Relaxed structures: Fm-3m Au(110) on I4/mmm Pr2O2Te(103)

6 cells of Au(110) on 2 of Pr2O2Te(103), with [001] along [010]; the film is strained by +2.2% and −0.8% in the plane and −0.8% along its normal. The learned potential PET-MAD placed the film on the substrate, for up to three pairs of terminations. DFT then relaxed up to 6 Å on each side of the interface, with the rest of the substrate held and the rest of the film rigid, and the same atoms of each slab alone.

The interface (Au48O28Pr28Te14), relaxed in r2SCAN+rVV10:
118
Lattice="4.0784 0 0 0 17.8297 0 0 0 44.8" pbc="T T F"
O 2.041 4.009 6.818
O 0.002 12.924 6.818
Pr 2.037 1.741 7.511
Pr 4.074 4.88 7.529
Te 2.033 7.85 7.5
Pr 4.076 10.656 7.511
Pr 2.034 13.794 7.529
Te 4.072 16.765 7.5
O 4.078 2.65 8.265
O 2.038 11.565 8.265
O 2.04 1.31 9.778
O 0.001 10.225 9.778
Pr 4.076 7.916 10.395
Pr 2.037 16.831 10.395
Te 2.039 5.05 10.466
Te 0 13.965 10.466
Pr 4.078 2.165 10.62
Pr 2.038 11.08 10.62
O 2.039 8.82 11.251
O 0 17.735 11.251
O 0 7.437 12.751
O 2.039 16.352 12.751
Pr 0 5.178 13.424
Pr 2.039 14.093 13.424
Te 2.039 2.28 13.493
Te 0 11.195 13.493
Pr 2.039 8.296 13.562
Pr 0 17.211 13.562
O 2.039 6.038 14.234
O 0 14.953 14.234
O 0 4.638 15.717
O 2.039 13.553 15.717
Pr 0 2.38 16.39
Pr 2.039 11.295 16.39
Pr 2.039 5.498 16.528
Te 0 8.396 16.459
Pr 0 14.412 16.528
Te 2.039 17.311 16.459
O 2.039 3.239 17.201
O 0 12.154 17.201
O 0 1.84 18.684
O 2.039 10.755 18.684
Te 0 5.597 19.426
Pr 2.039 8.496 19.357
Te 2.039 14.512 19.426
Pr 0 17.411 19.357
Pr 2.039 2.699 19.495
Pr 0 11.614 19.495
O 2.039 0.44 20.167
O 0 9.355 20.167
O 2.007 7.992 21.666
O 0.031 16.907 21.666
Pr 1.976 5.724 22.339
Pr 0.061 14.639 22.339
Te 4.038 2.795 22.435
Te 2.078 11.71 22.435
Pr 4.051 8.853 22.476
Pr 2.066 17.768 22.476
O 4.013 6.606 23.126
O 2.103 15.521 23.127
O 1.951 5.222 24.611
O 0.085 14.137 24.612
Pr 2.037 2.971 25.357
Pr 3.962 6.073 25.445
Pr 4.077 11.885 25.357
Pr 2.153 14.987 25.446
Te 0.247 0.049 25.508
Te 1.788 8.964 25.508
O 4.055 3.822 25.985
O 2.06 12.736 25.985
Au 1.167 7.374 27.934
Au 0.862 16.289 27.931
Au 0.942 1.357 27.966
Au 1.073 4.372 28.046
Au 1.086 10.271 27.966
Au 0.956 13.287 28.046
Au 3.127 5.893 29.224
Au 2.98 14.808 29.222
Au 3.011 2.834 29.285
Au 3.158 8.821 29.345
Au 3.096 11.749 29.284
Au 2.948 17.736 29.344
Au 0.967 1.411 30.807
Au 1.014 4.376 30.818
Au 1.055 7.329 30.794
Au 1.06 10.327 30.807
Au 1.013 13.292 30.818
Au 0.973 16.243 30.792
Au 3.045 2.894 32.216
Au 3.064 5.86 32.2
Au 3.068 8.829 32.22
Au 3.06 11.81 32.216
Au 3.041 14.775 32.2
Au 3.037 17.743 32.22
Au 1.012 1.403 33.674
Au 1.012 4.374 33.674
Au 1.012 7.346 33.674
Au 1.012 10.318 33.674
Au 1.012 13.289 33.674
Au 1.012 16.261 33.674
Au 3.049 2.888 35.074
Au 3.049 5.86 35.074
Au 3.049 8.832 35.074
Au 3.049 11.803 35.074
Au 3.049 14.775 35.074
Au 3.049 17.747 35.074
Au 1.012 1.399 36.65
Au 1.012 4.371 36.65
Au 1.012 7.342 36.65
Au 1.012 10.314 36.65
Au 1.012 13.286 36.65
Au 1.012 16.257 36.65
Au 3.053 2.884 37.893
Au 3.053 5.856 37.893
Au 3.053 8.827 37.893
Au 3.053 11.799 37.893
Au 3.053 14.771 37.893
Au 3.053 17.742 37.893

The strained slab of Fm-3m Au(110) alone (Au48), relaxed in r2SCAN+rVV10:
48
Lattice="4.0784 0 0 0 17.8297 0 0 0 23.04" pbc="T T F"
Au 1.009 1.41 6.57
Au 1.009 4.383 6.569
Au 1.009 7.358 6.569
Au 1.009 10.327 6.569
Au 1.01 13.302 6.567
Au 1.01 16.275 6.569
Au 3.049 2.898 7.811
Au 3.049 5.87 7.81
Au 3.049 8.843 7.814
Au 3.049 11.815 7.809
Au 3.049 14.786 7.809
Au 3.049 17.757 7.817
Au 1.009 1.416 9.385
Au 1.009 4.386 9.383
Au 1.009 7.356 9.383
Au 1.008 10.331 9.383
Au 1.009 13.299 9.382
Au 1.009 16.269 9.384
Au 3.048 2.901 10.764
Au 3.048 5.872 10.764
Au 3.048 8.843 10.763
Au 3.048 11.815 10.764
Au 3.048 14.784 10.763
Au 3.049 17.757 10.764
Au 1.009 1.413 12.258
Au 1.009 4.385 12.258
Au 1.009 7.356 12.258
Au 1.009 10.328 12.258
Au 1.009 13.3 12.258
Au 1.009 16.271 12.258
Au 3.046 2.899 13.658
Au 3.046 5.87 13.658
Au 3.046 8.842 13.658
Au 3.046 11.813 13.658
Au 3.046 14.785 13.658
Au 3.046 17.757 13.658
Au 1.008 1.409 15.234
Au 1.008 4.381 15.234
Au 1.008 7.353 15.234
Au 1.008 10.324 15.234
Au 1.008 13.296 15.234
Au 1.008 16.267 15.234
Au 3.049 2.894 16.477
Au 3.049 5.866 16.477
Au 3.049 8.838 16.477
Au 3.049 11.809 16.477
Au 3.049 14.781 16.477
Au 3.049 17.752 16.477
